Relaxed structures: amorphous Sn33Zn30Zr23Ga14 oxide

A learned potential made each cell by melting and quenching, and DFT then relaxed it at 0 K.

A cell of the glass, with its volume free (Ga4O62Sn13Zn12Zr9), relaxed in r2SCAN+rVV10:
100
Lattice="10.7938 0 0 0 10.7938 0 0 0 10.7938" pbc="T T T"
O 6.352 1.845 0.008
O 8.249 10.504 0.045
Zr 7.595 3.579 0.07
Zr 9.832 6.17 0.098
O 5.609 4.578 0.248
O 2.726 4.801 0.34
O 0.179 9.624 0.302
Zn 1.514 3.322 0.845
Zn 9.113 8.944 0.77
Sn 6.42 10.766 0.805
O 9.446 4.312 0.875
Ga 6.387 7.289 1.108
Zr 1.747 8.473 1.162
O 2.53 10.376 1.245
O 8.228 7.185 1.393
Sn 4.203 4.446 1.724
O 9.936 1.546 1.772
O 6.062 9.009 1.751
O 3.053 2.68 1.885
O 10.785 6.962 1.891
O 5.168 0.844 2.18
O 7.569 3.235 2.262
O 5.693 6.127 2.385
Sn 3.235 0.841 2.511
O 0.715 3.991 2.634
Sn 9.608 3.473 2.677
O 9.397 9.333 2.716
O 7.471 0.401 2.761
O 2.406 8.255 3.046
Ga 6.361 1.963 3.118
O 3.092 5.351 3.135
O 5.318 3.594 3.249
Ga 6.812 4.944 3.311
Zr 9.373 7.324 3.265
Sn 9.414 0.417 3.414
O 8.812 5.276 3.442
Zn 6.723 9.388 3.539
Zn 3.536 7.059 3.991
O 0.531 0.236 4.201
Zn 1.298 9.257 4.246
Sn 1.593 4.675 4.295
O 3.304 0.404 4.396
O 9.701 2.337 4.374
O 7.623 7.897 4.583
O 10.617 7.927 4.725
O 6.546 1.804 4.959
O 6.92 4.848 5.125
O 2.004 2.961 5.193
O 5.603 9.704 5.178
O 8.749 10.717 5.279
O 4.761 6.759 5.432
Zn 5.689 3.438 5.461
O 10.739 4.952 5.546
O 2.293 6.143 5.514
Sn 0.581 1.648 5.621
Zn 8.736 4.853 5.56
Zn 9.196 8.911 5.837
O 2.165 9.065 5.955
Zr 3.671 10.289 6.13
Sn 6.175 7.886 6.189
Zr 6.947 0.282 6.272
Zn 1.01 7.448 6.297
O 4.382 4.022 6.572
Ga 3.724 5.723 6.673
O 2.149 0.987 6.96
O 4.977 0.808 7.134
Zn 3.06 2.827 7.144
O 7.482 9.169 7.098
O 10.569 2.385 7.271
O 10.109 8.152 7.354
O 4.665 8.758 7.444
O 8.911 4.537 7.452
Sn 0.091 4.372 7.554
O 6.883 6.579 7.576
O 2.071 4.494 7.831
O 7.36 1.193 7.976
Zn 8.388 2.799 8.008
O 1.748 7.342 8.117
Zn 8.242 7.761 8.308
O 4.155 6.069 8.5
O 0.084 0.001 8.803
O 6.439 3.544 8.777
Sn 5.532 1.616 8.942
Sn 1.979 0.845 9.049
Zr 0.417 8.701 8.983
O 3.564 2.101 9.087
Sn 6.04 5.553 9.131
O 2.519 9.725 9.126
O 0.168 5.11 9.443
Sn 4.337 8.688 9.401
Zr 2.214 5.909 9.507
O 9.342 7.904 9.81
O 8.936 2.393 9.879
O 5.28 10.424 9.928
O 7.904 5.435 10.028
O 5.939 7.452 10.094
O 1.004 1.921 10.432
Zr 9.984 0.827 10.548
O 0.888 7.222 10.459
O 3.296 7.673 10.781

A cell of the glass, with its volume free (Ga6O62Sn13Zn11Zr8), relaxed in r2SCAN+rVV10:
100
Lattice="10.7363 0 0 0 10.7363 0 0 0 10.7363" pbc="T T T"
O 8.561 2.667 0.03
O 5.893 2.392 0.073
Ga 8.893 7.547 0.103
O 4.003 5.353 0.192
Zn 3.186 7.259 0.19
O 9.376 5.813 0.482
O 2.557 9.574 0.583
O 6.582 5.351 0.702
O 1.178 1.829 0.899
O 10.525 8.109 0.993
O 1.444 4.577 1.131
O 6.425 0.168 1.193
Sn 8.228 4.261 1.197
O 9.633 0.32 1.433
O 3.57 1.421 1.389
O 7.944 8.341 1.472
O 4.936 7.812 1.565
Ga 5.338 1.649 1.699
Zr 0.34 6.146 1.867
Zn 2.426 2.938 2.01
O 2.255 7.193 2.022
Zr 4.964 5.799 2.112
Sn 6.256 9.179 2.273
O 7.413 2.87 2.433
O 9.83 4.392 2.441
Zr 9.742 9.345 2.538
Sn 2.907 9.063 2.592
Zn 8.416 1.238 2.668
O 3.668 4.393 2.717
O 4.597 10.133 3.025
O 1.036 9.701 3.13
O 7.813 10.123 3.267
O 6.545 5.197 3.358
O 9.971 7.245 3.375
O 5.194 2.124 3.483
O 1.576 2.579 3.719
Ga 6.424 3.41 3.937
O 4.281 6.665 3.905
O 0.942 5.394 3.985
Sn 10.563 3.534 4.105
O 9.377 1.948 4.206
Sn 2.89 5.3 4.35
O 6.236 8.372 4.347
Zn 4.923 0.605 4.664
O 2.924 8.898 4.664
O 9.787 9.747 4.663
Zn 6.854 6.455 4.754
Ga 1.07 9.306 5
Sn 7.784 9.466 5.223
O 9.395 4.648 5.337
Sn 10.054 6.535 5.299
Zn 10.301 0.887 5.447
Ga 2.41 2.361 5.384
O 6.77 0.488 5.535
O 3.541 3.811 5.5
O 6.645 3.393 5.731
Zr 4.429 7.837 5.718
O 3.425 0.936 5.843
O 8.259 7.387 5.797
O 0.63 7.827 5.991
O 0.746 2.951 6.081
O 2.911 6.402 6.08
O 5.617 6.125 6.279
O 0.879 10.568 6.442
Sn 7.52 1.947 6.783
Zn 4.096 4.842 7.027
O 5.814 8.804 7.043
O 9.453 1.49 7.111
Zn 6.953 4.964 7.149
O 8.5 9.701 7.102
Zn 2.692 10.549 7.246
O 10.725 5.792 7.289
O 3.274 8.604 7.332
Zr 10.241 3.814 7.497
Zr 1.669 6.988 7.738
O 8.274 3.718 7.76
O 2.557 5.112 8.201
Sn 7.437 8.387 8.191
Zr 10.25 10.181 8.171
O 6.333 1.537 8.315
O 5.408 4.377 8.416
O 0.898 8.778 8.538
Ga 4.687 9.204 8.649
O 7.226 6.502 8.794
O 3.701 0.034 8.957
Zn 4.87 2.647 9.165
O 0.254 3.452 9.341
O 9.126 8.445 9.267
O 0.821 0.523 9.406
O 8.999 0.46 9.517
O 4.503 7.532 9.472
O 6.421 9.645 9.455
O 3.013 2.674 9.62
Sn 5.576 5.85 9.729
O 1.536 6.624 9.933
Sn 2.033 4.443 9.983
Zr 7.094 0.842 10.075
Zn 1.07 8.63 10.419
Sn 2.583 0.818 10.5
Sn 10.285 1.681 10.599

A cell of the glass, with its volume free (Ga4O61Sn13Zn11Zr9), relaxed in r2SCAN+rVV10:
98
Lattice="10.645 0 0 0 10.645 0 0 0 10.645" pbc="T T T"
Zn 1.901 4.412 0.094
O 5.329 10.371 0.185
O 3.756 7.59 0.345
O 0.167 8.744 0.407
O 0.476 3.219 0.532
O 2.533 10.401 0.667
Zn 4.392 4.378 0.841
Sn 1.332 1.398 0.87
Ga 5.471 7.063 0.889
O 5.32 2.709 0.999
Zr 7.288 10.024 1.03
Sn 4.159 1.036 1.121
Zn 9.967 7.17 1.225
Zr 2.095 8.488 1.285
O 7.835 1.404 1.448
Sn 9.382 2.773 1.418
O 7.76 4.049 1.81
O 2.692 4.504 1.949
O 6.502 8.219 1.873
O 5.139 5.712 2.131
O 1.061 6.857 2.14
O 10.477 1.213 2.225
O 2.745 1.645 2.532
O 5.637 0.514 2.557
O 8.541 9.485 2.605
Sn 6.438 2.413 2.661
O 8.902 6.579 2.762
O 10.265 4.084 2.906
O 3.442 9.029 2.859
O 0.846 9.219 3.056
Zr 1.378 5.271 3.215
Ga 10.07 10.344 3.247
Sn 8.539 4.816 3.644
Sn 7.593 7.836 3.557
O 5.026 3.326 3.804
O 7.982 2.798 3.906
Zr 4.502 5.259 4.024
Zn 4.871 9.963 3.977
O 2.892 6.603 4.077
O 6.802 5.885 4.317
Sn 2.21 8.535 4.384
Zr 2.829 1.99 4.586
O 2.646 4.158 4.715
O 6.336 8.868 4.695
O 9.494 0.349 4.885
O 1.715 0.358 5.073
O 4.393 0.906 5.132
O 8.836 8.197 5.147
O 0.344 5.839 5.151
O 7.076 0.962 5.645
O 8.668 4.518 5.665
O 3.737 8.918 5.678
Ga 8.029 2.563 5.752
O 1.058 2.648 5.881
O 4.943 5.571 6.142
O 1.164 8.508 6.103
Zr 7.958 9.815 6.058
Zn 10.215 7.381 6.226
Sn 0.133 0.886 6.331
Sn 1.283 4.584 6.363
Sn 6.931 5.266 6.426
Zn 5.308 7.955 6.369
O 6.453 3.266 6.622
Zr 5.413 1.437 6.848
O 3.676 2.68 7.15
O 6.943 7.152 7.148
O 6.225 9.733 7.104
O 9.233 2.219 7.18
Sn 2.622 9.384 7.314
O 2.512 5.753 7.403
O 9.455 10.214 7.419
Zn 4.083 4.478 7.642
O 1.359 0.312 7.824
O 3.943 0.156 8.047
O 0.197 4.547 8.104
O 7.902 4.993 8.246
O 9.576 7.615 8.188
O 4.271 8.176 8.229
Ga 9.252 3.694 8.328
Zn 2.715 1.656 8.569
O 6.321 1.1 8.677
O 1.7 8.501 8.879
Sn 5.478 9.772 8.937
Sn 7.737 7.004 9.021
Zn 10.572 6.251 9.139
Zr 3.028 6.75 9.173
Zr 10.503 9.714 9.269
Zn 8.072 1.282 9.367
O 3.753 4.851 9.645
O 6.754 8.543 9.894
O 0.202 0.846 9.991
O 8.636 3.053 10.001
O 6.254 6.019 10.174
O 8.591 10.24 10.162
O 1.423 6.24 10.264
O 2.914 2.17 10.418
O 9.008 6.187 10.446
Zn 7.529 4.67 10.628
